Relaxed structures: Ia-3 In2O3(100) on P-421m BaSe3(001)

1 cell of In2O3(100) on 2 of BaSe3(001), with [001] along [110]; the film is strained by +1.8% and +1.8% in the plane and −1.8% along its normal. The learned potential PET-MAD placed the film on the substrate, for up to three pairs of terminations. DFT then relaxed up to 6 Å on each side of the interface, with the rest of the substrate held and the rest of the film rigid, and the same atoms of each slab alone.

The interface (24 Ba, 64 In, 96 O and 72 Se atoms), relaxed in r2SCAN+rVV10:
256
Lattice="7.3075 7.3075 0 -7.3075 7.3075 0 0 0 60.48" pbc="T T F"
Se -1.372 2.296 6.705
Se 1.35 5.029 6.715
Se -1.373 9.604 6.705
Se 1.35 12.337 6.715
Se -0.012 3.659 8.095
Se -0.012 10.967 8.095
Ba -0.002 0.019 8.63
Ba -3.657 3.667 8.626
Ba 3.65 3.667 8.626
Ba -0.002 7.326 8.63
Se -3.648 7.317 9.479
Se 3.659 7.317 9.479
Se -2.219 5.875 10.708
Se 5.088 5.875 10.708
Se -5.087 8.744 10.716
Se 2.22 8.744 10.716
Se -1.421 2.237 10.881
Se 1.414 5.074 10.879
Se -1.421 9.545 10.881
Se 1.414 12.381 10.879
Se 0 3.654 12.183
Se 0 10.961 12.183
Ba 0 0 12.908
Ba -3.654 3.654 12.908
Ba 3.654 3.654 12.908
Ba 0 7.308 12.908
Se -3.654 7.308 13.632
Se 3.654 7.308 13.632
Se -2.256 5.91 14.964
Se 5.051 5.91 14.964
Se -5.051 8.705 14.964
Se 2.256 8.705 14.964
Se -1.397 2.256 15.08
Se 1.397 5.051 15.08
Se -1.397 9.564 15.08
Se 1.397 12.359 15.08
Se 0 3.654 16.412
Se 0 10.961 16.412
Ba 0 0 17.136
Ba -3.654 3.654 17.136
Ba 3.654 3.654 17.136
Ba 0 7.308 17.136
Se -3.654 7.308 17.861
Se 3.654 7.308 17.861
Se -2.256 5.91 19.192
Se 5.051 5.91 19.192
Se -5.051 8.705 19.192
Se 2.256 8.705 19.192
Se -1.397 2.256 19.309
Se 1.397 5.051 19.309
Se -1.397 9.564 19.309
Se 1.397 12.359 19.309
Se 0 3.654 20.641
Se 0 10.961 20.641
Ba 0 0 21.365
Ba -3.654 3.654 21.365
Ba 3.654 3.654 21.365
Ba 0 7.308 21.365
Se -3.654 7.308 22.089
Se 3.654 7.308 22.089
Se -2.256 5.91 23.421
Se 5.051 5.91 23.421
Se -5.051 8.705 23.421
Se 2.256 8.705 23.421
Se -1.397 2.256 23.537
Se 1.397 5.051 23.537
Se -1.397 9.564 23.537
Se 1.397 12.359 23.537
Se 0 3.654 24.869
Se 0 10.961 24.869
Ba 0 0 25.594
Ba -3.654 3.654 25.594
Ba 3.654 3.654 25.594
Ba 0 7.308 25.594
Se -3.757 7.361 26.196
Se 3.733 7.25 26.313
Se -2.238 6.116 27.529
Se -5.113 8.742 27.599
Se 1.402 12.369 27.637
Se -1.375 2.179 27.696
Se 5.033 5.773 27.656
Se 2.312 8.585 27.674
Se 1.285 5.135 28.075
Se -1.097 9.3 28.517
Se -0.054 3.512 29.167
Se 0.243 11.103 29.289
Ba -3.522 3.822 29.42
Ba -0.129 14.456 29.738
Ba -3.759 10.815 30.105
Se -3.86 7.326 30.193
Ba 0.83 7.247 31.039
Se -2.289 5.993 31.44
Se 4.678 8.566 31.529
O -2.071 11.989 31.736
O 1.903 4.907 31.765
Se -5.328 8.261 31.789
Se 2.676 9.668 31.989
In -0.468 11.818 33.008
In 0.369 4.671 33.124
Se -1.021 1.099 33.297
In -3.708 4.735 33.297
In 3.637 4.777 33.258
O 1.416 12.396 33.694
O 0.135 6.691 33.782
O -1.492 4.387 33.883
O 3.464 6.772 33.936
O -3.564 10.024 33.933
O -0.111 9.966 33.906
O -3.539 6.394 34.548
O 1.806 4.559 34.611
O -1.832 12.156 34.579
O 3.473 10.461 34.665
In -1.536 6.326 35.195
In 1.797 6.646 35.23
In -1.848 10.079 35.228
In 5.115 6.767 35.313
In 1.489 10.383 35.266
In 2.214 2.698 35.399
In -1.903 2.917 35.393
In -5.447 6.439 35.35
O 0.163 2.864 36.198
O -1.876 8.172 36.213
O 1.846 8.53 36.239
O -0.146 13.853 36.179
O -2.098 4.642 36.648
O -5.209 8.203 36.563
O 2.054 12.08 36.64
O 3.488 6.24 36.668
O 0.143 6.3 36.665
O 5.196 8.495 36.654
O -0.192 10.41 36.715
O -3.479 10.464 36.706
In -0.011 1.047 37.427
In -0.021 8.35 37.446
In -0.241 4.483 37.767
In 3.366 8.114 37.788
In -3.386 8.579 37.784
In 0.199 12.238 37.774
In -3.67 4.697 38.103
In 3.641 4.713 38.137
O 1.552 4.849 38.853
O -3.815 6.784 38.855
O 3.779 9.928 38.855
O -1.591 11.866 38.853
O -0.129 2.558 38.956
O 1.49 8.254 38.958
O -1.529 8.461 38.958
O 0.091 14.153 38.956
O -1.792 4.85 39.344
O 3.786 6.582 39.345
O -3.824 10.133 39.344
O 1.752 11.863 39.345
In -1.846 2.876 40.272
In 1.565 3.114 40.271
In 5.704 6.29 40.272
In -5.5 6.529 40.272
In 1.808 6.53 40.272
In -2.089 6.768 40.272
In 2.05 9.946 40.273
In -1.847 10.184 40.272
O -0.17 6.478 41.2
O 5.408 8.21 41.2
O -5.446 8.504 41.2
O 0.131 10.234 41.2
O 2.124 4.807 41.586
O -3.784 6.213 41.589
O 3.744 10.501 41.588
O -2.163 11.906 41.588
O -0.161 3.131 41.689
O 2.063 8.212 41.692
O -2.101 8.502 41.691
O 0.124 13.582 41.69
In -0.02 1.049 42.426
In -0.02 8.355 42.424
In 0.224 4.95 42.762
In -3.917 8.11 42.766
In 3.878 8.602 42.766
In -0.263 11.763 42.764
In -3.673 4.703 43.106
In 3.632 4.701 43.105
O -1.591 4.558 43.84
O 3.493 6.784 43.841
O -3.528 9.928 43.841
O 1.552 12.156 43.839
O 0.091 6.846 43.942
O -5.817 8.254 43.944
O 5.778 8.461 43.944
O -0.129 9.866 43.942
O 1.752 4.556 44.331
O -3.521 6.582 44.331
O 3.483 10.133 44.33
O -1.792 12.157 44.33
In 2.05 2.638 45.259
In -1.847 2.876 45.258
In -1.604 6.29 45.258
In -5.5 6.53 45.258
In 1.807 6.53 45.258
In 5.218 6.768 45.258
In -1.846 10.184 45.258
In 1.565 10.421 45.257
O 0.131 2.927 46.186
O -1.899 8.21 46.186
O 1.862 8.504 46.186
O -0.17 13.786 46.186
O -2.163 4.598 46.574
O 3.524 6.213 46.575
O -3.563 10.501 46.574
O 2.124 12.115 46.572
O 0.124 6.275 46.676
O -5.244 8.212 46.678
O 5.206 8.502 46.677
O -0.161 10.439 46.675
In -0.019 1.048 47.366
In -0.02 8.357 47.401
In -0.288 4.45 47.743
In 0.251 12.262 47.743
In 3.409 8.137 47.759
In -3.449 8.577 47.759
In -3.674 4.703 48.055
In 3.634 4.704 48.121
O -0.207 2.568 48.818
O -3.801 6.74 48.764
O 3.767 9.974 48.763
O 0.169 14.144 48.818
O 1.525 4.81 49.013
O 1.508 8.312 48.951
O -1.548 8.405 48.952
O -1.565 11.909 49.014
O -1.787 4.83 49.283
O 1.751 11.886 49.284
O 3.737 6.51 49.355
O -3.775 10.209 49.356
In 1.407 2.945 50.152
In 5.862 6.464 50.152
In 1.741 6.592 50.175
In -2.151 6.663 50.228
In -1.78 10.123 50.175
In 2.115 10.052 50.228
In -1.842 2.963 50.325
In -5.503 6.443 50.328
O 5.287 8.255 50.899
O -5.321 8.461 50.895
O -0.194 6.572 51.047
O 0.157 10.154 51.048
O -0.112 3.002 51.593
O -3.69 6.308 51.567
O 3.655 10.411 51.567
O 0.074 13.718 51.592
O 2.077 7.935 51.918
O -2.117 8.786 51.921
In -0.021 8.362 52.014
In -0.02 1.052 52.6
In -4.053 8.105 52.558
In 4.015 8.615 52.559
O 5.548 8.281 53.759
O -5.586 8.432 53.758

The strained slab of Ia-3 In2O3(100) alone (64 In and 96 O atoms), relaxed in r2SCAN+rVV10:
160
Lattice="7.3075 7.3075 0 -7.3075 7.3075 0 0 0 35.84" pbc="T T F"
O 1.871 4.591 6.937
O -1.909 12.087 6.937
In 3.635 4.685 8.029
In 0.345 4.934 8.142
In -0.383 11.743 8.143
In -3.673 4.684 8.626
O -1.581 4.248 8.764
O 1.543 12.429 8.764
O 3.537 6.592 9.096
O 0.001 6.74 9.121
O -0.039 9.937 9.121
O -3.575 10.085 9.096
O -3.496 6.441 9.656
O 3.458 10.235 9.655
O 1.551 4.573 9.84
O -1.589 12.104 9.84
In 1.806 6.589 10.361
In -1.845 10.087 10.361
In 2.212 2.798 10.534
In -1.921 2.925 10.511
In -5.424 6.444 10.512
In -1.54 6.375 10.461
In 5.057 6.571 10.534
In 1.502 10.301 10.46
O 0.071 2.815 11.332
O -0.109 13.859 11.331
O -1.903 8.214 11.4
O 1.864 8.462 11.4
O -2.142 4.629 11.746
O -5.204 8.238 11.673
O 5.167 8.438 11.672
O 2.105 12.046 11.747
O 3.443 6.198 11.866
O 0.104 6.302 11.934
O -0.142 10.374 11.933
O -3.482 10.478 11.866
In -0.019 1.03 12.559
In -0.019 8.338 12.628
In -0.244 4.46 12.919
In 3.362 8.086 12.936
In -3.4 8.589 12.936
In 0.206 12.215 12.918
In -3.673 4.683 13.28
In 3.635 4.684 13.32
O 1.552 4.83 14.007
O -3.814 6.764 14.01
O 3.78 9.908 14.01
O -1.59 11.846 14.008
O -0.129 2.539 14.111
O 1.491 8.234 14.113
O -1.529 8.442 14.113
O 0.092 14.134 14.111
O -1.791 4.83 14.499
O 3.787 6.562 14.499
O -3.824 10.113 14.499
O 1.753 11.844 14.499
In -1.846 2.857 15.427
In 1.566 3.094 15.426
In 5.704 6.271 15.426
In -5.5 6.51 15.426
In 1.808 6.511 15.427
In -2.089 6.749 15.427
In 2.05 9.926 15.428
In -1.847 10.165 15.427
O -0.17 6.459 16.355
O 5.408 8.191 16.355
O -5.445 8.485 16.355
O 0.131 10.215 16.355
O 2.125 4.788 16.741
O -3.783 6.194 16.744
O 3.745 10.481 16.743
O -2.163 11.886 16.743
O -0.16 3.112 16.844
O 2.064 8.193 16.847
O -2.101 8.482 16.846
O 0.125 13.563 16.845
In -0.019 1.029 17.581
In -0.02 8.336 17.578
In 0.224 4.931 17.917
In -3.917 8.09 17.921
In 3.879 8.583 17.92
In -0.263 11.744 17.919
In -3.673 4.684 18.261
In 3.633 4.682 18.259
O -1.59 4.539 18.994
O 3.493 6.764 18.995
O -3.528 9.908 18.995
O 1.552 12.137 18.993
O 0.092 6.827 19.097
O -5.817 8.234 19.099
O 5.779 8.442 19.099
O -0.129 9.846 19.097
O 1.753 4.537 19.485
O -3.521 6.562 19.485
O 3.484 10.113 19.485
O -1.791 12.138 19.485
In 2.05 2.619 20.414
In -1.847 2.857 20.413
In -1.603 6.271 20.412
In -5.5 6.511 20.413
In 1.808 6.51 20.412
In 5.219 6.749 20.413
In -1.846 10.164 20.413
In 1.566 10.402 20.412
O 0.132 2.907 21.341
O -1.899 8.191 21.341
O 1.862 8.485 21.341
O -0.17 13.767 21.341
O -2.163 4.579 21.729
O 3.524 6.194 21.73
O -3.563 10.481 21.729
O 2.125 12.095 21.727
O 0.125 6.255 21.831
O -5.244 8.193 21.833
O 5.206 8.482 21.832
O -0.16 10.419 21.83
In -0.019 1.029 22.521
In -0.019 8.338 22.555
In -0.288 4.431 22.898
In 3.41 8.117 22.914
In -3.448 8.557 22.914
In 0.251 12.243 22.898
In -3.673 4.683 23.209
In 3.635 4.685 23.276
O -3.801 6.721 23.919
O 3.767 9.955 23.918
O -0.206 2.549 23.973
O 0.169 14.124 23.972
O 1.508 8.292 24.106
O -1.547 8.385 24.107
O 1.525 4.791 24.167
O -1.564 11.89 24.169
O -1.787 4.811 24.438
O 1.751 11.867 24.439
O 3.738 6.49 24.509
O -3.775 10.189 24.511
In 1.408 2.925 25.307
In 5.863 6.444 25.307
In 1.741 6.573 25.329
In -1.78 10.104 25.33
In -2.151 6.643 25.383
In 2.115 10.032 25.383
In -1.842 2.944 25.48
In -5.503 6.424 25.483
O 5.288 8.236 26.053
O -5.321 8.442 26.05
O -0.194 6.553 26.202
O 0.158 10.135 26.203
O -0.111 2.982 26.747
O -3.689 6.289 26.722
O 3.656 10.392 26.721
O 0.075 13.698 26.746
O 2.078 7.915 27.072
O -2.117 8.767 27.075
In -0.02 8.342 27.169
In -4.052 8.086 27.713
In 4.016 8.596 27.713
In -0.02 1.032 27.755
O 5.548 8.261 28.914
O -5.586 8.413 28.912

The interface (24 Ba, 64 In, 96 O and 72 Se atoms), relaxed in r2SCAN+rVV10:
256
Lattice="7.3075 7.3075 0 -7.3075 7.3075 0 0 0 61.44" pbc="T T F"
Se -1.372 2.296 6.931
Se 1.35 5.029 6.94
Se -1.373 9.604 6.931
Se 1.35 12.337 6.94
Se -0.012 3.659 8.32
Se -0.012 10.967 8.32
Ba -0.002 0.019 8.855
Ba -3.657 3.667 8.852
Ba 3.65 3.667 8.852
Ba -0.002 7.326 8.855
Se -3.648 7.317 9.704
Se 3.659 7.317 9.704
Se -2.219 5.875 10.933
Se 5.088 5.875 10.933
Se -5.087 8.744 10.941
Se 2.22 8.744 10.941
Se -1.421 2.237 11.107
Se 1.414 5.074 11.104
Se -1.421 9.545 11.107
Se 1.414 12.381 11.104
Se 0 3.654 12.408
Se 0 10.961 12.408
Ba 0 0 13.133
Ba -3.654 3.654 13.133
Ba 3.654 3.654 13.133
Ba 0 7.308 13.133
Se -3.654 7.308 13.857
Se 3.654 7.308 13.857
Se -2.256 5.91 15.189
Se 5.051 5.91 15.189
Se -5.051 8.705 15.189
Se 2.256 8.705 15.189
Se -1.397 2.256 15.305
Se 1.397 5.051 15.305
Se -1.397 9.564 15.305
Se 1.397 12.359 15.305
Se 0 3.654 16.637
Se 0 10.961 16.637
Ba 0 0 17.361
Ba -3.654 3.654 17.361
Ba 3.654 3.654 17.361
Ba 0 7.308 17.361
Se -3.654 7.308 18.086
Se 3.654 7.308 18.086
Se -2.256 5.91 19.418
Se 5.051 5.91 19.418
Se -5.051 8.705 19.418
Se 2.256 8.705 19.418
Se -1.397 2.256 19.534
Se 1.397 5.051 19.534
Se -1.397 9.564 19.534
Se 1.397 12.359 19.534
Se 0 3.654 20.866
Se 0 10.961 20.866
Ba 0 0 21.59
Ba -3.654 3.654 21.59
Ba 3.654 3.654 21.59
Ba 0 7.308 21.59
Se -3.654 7.308 22.314
Se 3.654 7.308 22.314
Se -2.256 5.91 23.646
Se 5.051 5.91 23.646
Se -5.051 8.705 23.646
Se 2.256 8.705 23.646
Se -1.397 2.256 23.762
Se 1.397 5.051 23.762
Se -1.397 9.564 23.762
Se 1.397 12.359 23.762
Se 0 3.654 25.094
Se 0 10.961 25.094
Ba 0 0 25.819
Ba -3.654 3.654 25.819
Ba 3.654 3.654 25.819
Ba 0 7.308 25.819
Se -3.674 7.386 26.45
Se 3.713 7.214 26.462
Se 5.124 5.824 27.771
Se -2.376 5.903 27.778
Se 2.277 8.599 27.779
Se -5.072 8.732 27.856
Se 1.396 5.097 28.049
Se -1.444 9.555 28.038
Se -1.437 2.262 28.161
Se 1.635 12.058 28.473
Se 0.043 3.679 29.375
Se -0.088 10.796 29.561
Ba -0.318 7.244 29.99
Ba 3.683 3.761 30.131
Ba 0.062 14.447 30.095
Se -3.819 7.338 30.407
Ba 3.477 9.921 30.527
Se 4.311 6.789 31.411
Se -2.664 5.6 31.665
Se 2.103 7.35 32.004
Se -4.946 8.69 31.997
O -0.054 13.548 32.355
In -2.106 9.991 33.357
Se 1.737 10.156 33.437
In -5.758 6.436 33.587
In 5.612 6.522 33.814
In -1.836 6.514 33.991
O 0.211 6.401 34.524
O 5.542 8.598 34.517
O -1.533 11.722 34.497
O 1.756 11.683 34.466
O -3.996 6.717 34.599
O -3.912 10.151 34.607
O 1.964 9.059 34.775
O -1.688 8.418 34.915
O 3.861 6.413 35.03
O -1.963 4.755 35.106
O 0.142 13.931 35.151
In 3.89 4.503 35.849
In 3.779 8.347 35.818
In 0.277 8.1 35.855
In -3.672 8.487 35.911
In -0.307 1.21 36.012
In -0.042 4.862 35.979
In -3.831 4.951 36.001
In -0.016 11.954 35.974
O 1.943 4.783 36.824
O -5.663 8.374 36.84
O 3.727 10.315 36.848
O -0.04 9.987 36.852
O -0.259 3.067 37.169
O -3.349 6.73 37.245
O 2.031 8.08 37.24
O -0.315 6.522 37.289
O 5.379 8.065 37.313
O 1.718 12.248 37.293
O -1.703 12.315 37.258
O -3.414 10.092 37.379
In 1.848 10.127 38.045
In 1.832 2.92 38.054
In -2.071 2.656 38.403
In 1.606 6.323 38.398
In -5.232 6.804 38.393
In -1.582 10.441 38.413
In 5.483 6.525 38.761
In -1.832 6.575 38.764
O -1.67 4.466 39.476
O 3.41 6.695 39.474
O -1.956 8.63 39.476
O 0.267 13.712 39.475
O 1.729 4.404 39.577
O -5.358 8.692 39.577
O 3.349 10.1 39.579
O 0.329 10.307 39.579
O -3.697 6.402 39.966
O 0.067 6.696 39.965
O 5.644 8.428 39.966
O -1.966 11.979 39.965
In 0.254 0.829 40.893
In -3.4 4.484 40.894
In 0.012 4.722 40.894
In 3.423 4.96 40.892
In -3.642 8.376 40.893
In 3.666 8.376 40.893
In -0.231 8.614 40.894
In 0.011 12.03 40.893
O -0.041 2.748 41.821
O 1.688 8.325 41.821
O -3.588 10.35 41.821
O 1.989 12.08 41.821
O -1.705 5.039 42.209
O 3.983 6.653 42.207
O -1.926 8.059 42.21
O -0.305 13.752 42.209
O 1.698 4.977 42.31
O -5.325 8.121 42.311
O 3.922 10.058 42.313
O -0.243 10.348 42.312
In 1.839 2.895 43.047
In 1.838 10.201 43.045
In -1.571 3.141 43.387
In -5.713 6.302 43.385
In 2.082 6.796 43.384
In -2.059 9.956 43.387
In -1.815 6.549 43.728
In 5.49 6.547 43.726
O 0.267 6.404 44.461
O -3.897 6.695 44.46
O 5.351 8.63 44.462
O -1.67 11.774 44.462
O 0.329 3 44.565
O 1.949 8.692 44.563
O -3.959 10.1 44.565
O 1.729 11.712 44.563
O -1.966 4.671 44.951
O 3.611 6.402 44.952
O -1.663 8.428 44.952
O 0.066 14.003 44.951
In -0.231 1.306 45.88
In 3.908 4.484 45.88
In 0.011 4.722 45.879
In -3.884 4.96 45.878
In 0.254 8.136 45.879
In -3.642 8.376 45.879
In 3.665 8.376 45.879
In 0.012 12.029 45.88
O 1.989 4.773 46.807
O -5.62 8.325 46.807
O -0.041 10.056 46.807
O 3.72 10.35 46.807
O -0.305 6.444 47.196
O -3.325 6.653 47.193
O 5.382 8.059 47.196
O -1.705 12.347 47.196
O -0.243 3.04 47.298
O 1.982 8.121 47.297
O -3.386 10.058 47.299
O 1.698 12.285 47.296
In 1.844 2.922 48.027
In 1.858 10.17 48.036
In -5.199 6.82 48.346
In -1.555 10.395 48.328
In -2.06 2.641 48.359
In 1.564 6.311 48.392
In 5.486 6.513 48.686
In -1.829 6.675 48.693
O -1.748 4.546 49.281
O 3.435 6.622 49.416
O -2.034 8.686 49.443
O -5.311 8.708 49.473
O 0.35 10.197 49.532
O 1.678 4.449 49.604
O 0.261 13.668 49.561
O 3.389 10.025 49.651
O -3.727 6.494 49.872
O 5.65 8.325 49.922
O -1.901 11.914 49.935
O 0.048 6.737 49.968
In 0.343 0.896 50.687
In -3.432 4.622 50.696
In -0.193 4.768 50.804
In 3.495 4.76 50.78
In 0.098 11.906 50.767
In 3.748 8.24 50.879
In -0.492 8.66 50.998
In -3.717 8.329 51.126
O -0.18 2.752 51.478
O 2.037 12.045 51.643
O 1.589 8.317 51.772
O -4.047 10.37 51.916
O -1.957 4.808 52.11
O 3.788 6.439 52.123
O -1.982 7.872 52.13
O -5.562 8.02 52.211
O -0.136 10.457 52.316
In 1.886 10.248 52.609
O 0.943 4.885 52.695
O 3.851 9.558 52.709
In 1.87 6.585 52.769
In 1.479 2.696 52.963
In -1.561 3.088 53.146
O -0.043 2.599 54.349

The strained slab of Ia-3 In2O3(100) alone (64 In and 96 O atoms), relaxed in r2SCAN+rVV10:
160
Lattice="7.3075 7.3075 0 -7.3075 7.3075 0 0 0 35.84" pbc="T T F"
O -0.033 14.127 6.969
In -5.82 6.332 8.168
In 5.756 6.698 8.352
In -1.919 10.102 8.523
O -3.923 7.147 8.615
O -1.031 11.82 8.626
In -1.953 6.45 8.677
O 0.069 6.235 8.988
O 5.492 8.694 9.095
O 1.908 8.838 9.182
O -3.823 10.267 9.198
O 1.875 11.921 9.201
O 3.981 6.336 9.4
O -1.654 8.376 9.529
O -2.112 4.688 9.694
O 0.092 13.958 9.833
In 3.636 8.388 10.161
In 0.431 8.038 10.298
In -3.797 8.465 10.434
In 3.752 4.634 10.529
In -0.171 4.797 10.536
In 0.119 11.933 10.501
In -0.419 1.202 10.621
In -3.955 4.778 10.611
O -0.125 9.964 11.341
O 1.834 4.781 11.368
O -5.718 8.384 11.372
O 3.651 10.214 11.438
O -3.464 6.69 11.669
O -1.747 12.255 11.708
O -0.335 3.042 11.758
O -0.418 6.494 11.782
O 5.241 7.998 11.835
O 1.956 8.014 11.885
O -3.505 10.08 11.907
O 1.672 12.162 12.031
In 1.748 2.881 12.616
In 1.754 10.025 12.607
In -5.322 6.757 12.94
In -1.631 10.389 12.91
In -2.185 2.577 12.955
In 1.482 6.3 12.974
In -1.93 6.531 13.264
In 5.39 6.474 13.274
O -1.766 4.416 14.011
O 3.314 6.645 14.009
O -2.053 8.58 14.011
O 0.171 13.662 14.009
O 1.632 4.354 14.112
O -5.455 8.642 14.112
O 3.252 10.05 14.114
O 0.233 10.257 14.114
O -3.794 6.352 14.5
O -0.03 6.646 14.5
O 5.548 8.378 14.5
O -2.062 11.928 14.5
In 0.158 0.779 15.427
In -3.496 4.434 15.429
In -0.085 4.672 15.428
In 3.327 4.91 15.427
In -3.739 8.325 15.427
In 3.569 8.326 15.428
In -0.327 8.564 15.428
In -0.086 11.98 15.428
O -0.138 2.698 16.356
O 1.591 8.274 16.356
O -3.684 10.3 16.356
O 1.893 12.03 16.356
O -1.802 4.989 16.744
O 3.886 6.603 16.742
O -2.022 8.009 16.745
O -0.402 13.702 16.744
O 1.601 4.927 16.845
O -5.422 8.071 16.846
O 3.825 10.008 16.848
O -0.34 10.298 16.847
In 1.742 2.845 17.582
In 1.742 10.151 17.579
In -1.667 3.091 17.922
In -5.809 6.252 17.92
In 1.985 6.746 17.918
In -2.156 9.905 17.922
In -1.912 6.499 18.262
In 5.394 6.497 18.26
O 0.171 6.354 18.995
O -3.994 6.645 18.994
O 5.255 8.58 18.997
O -1.766 11.724 18.997
O 0.233 2.95 19.1
O 1.853 8.642 19.098
O -4.056 10.05 19.1
O 1.632 11.662 19.098
O -2.062 4.621 19.486
O 3.514 6.352 19.486
O -1.76 8.378 19.486
O -0.03 13.953 19.486
In -0.327 1.256 20.414
In 3.811 4.434 20.415
In -0.086 4.672 20.414
In -3.981 4.909 20.413
In 0.158 8.086 20.413
In -3.738 8.326 20.414
In 3.569 8.325 20.413
In -0.085 11.979 20.414
O 1.893 4.723 21.342
O -5.716 8.274 21.342
O -0.138 10.006 21.342
O 3.623 10.3 21.342
O -0.402 6.394 21.73
O -3.421 6.603 21.728
O 5.285 8.009 21.731
O -1.802 12.297 21.73
O -0.34 2.99 21.833
O 1.886 8.071 21.832
O -3.482 10.008 21.834
O 1.601 12.235 21.831
In 1.747 2.872 22.561
In 1.761 10.12 22.571
In -2.156 2.591 22.893
In 1.467 6.261 22.927
In -5.296 6.769 22.88
In -1.652 10.345 22.863
In 5.389 6.463 23.22
In -1.926 6.625 23.228
O -1.844 4.496 23.816
O 3.338 6.572 23.951
O -2.131 8.636 23.978
O -5.407 8.658 24.007
O 1.582 4.399 24.138
O 0.253 10.146 24.066
O 0.165 13.618 24.096
O 3.293 9.975 24.186
O -3.824 6.444 24.406
O -0.048 6.687 24.503
O 5.554 8.275 24.456
O -1.998 11.864 24.47
In 0.247 0.846 25.221
In -3.529 4.572 25.23
In -0.29 4.718 25.339
In 3.399 4.71 25.315
In 0.002 11.856 25.302
In 3.651 8.19 25.413
In -0.589 8.61 25.533
In -3.813 8.278 25.661
O -0.276 2.702 26.012
O 1.94 11.995 26.177
O 1.493 8.267 26.307
O -4.144 10.32 26.451
O -2.053 4.758 26.645
O 3.691 6.389 26.658
O -2.078 7.822 26.665
O -5.658 7.97 26.745
O -0.233 10.407 26.851
In 1.789 10.198 27.143
O 0.846 4.835 27.23
O 3.755 9.508 27.243
In 1.774 6.535 27.303
In 1.383 2.646 27.498
In -1.658 3.038 27.681
O -0.14 2.549 28.883
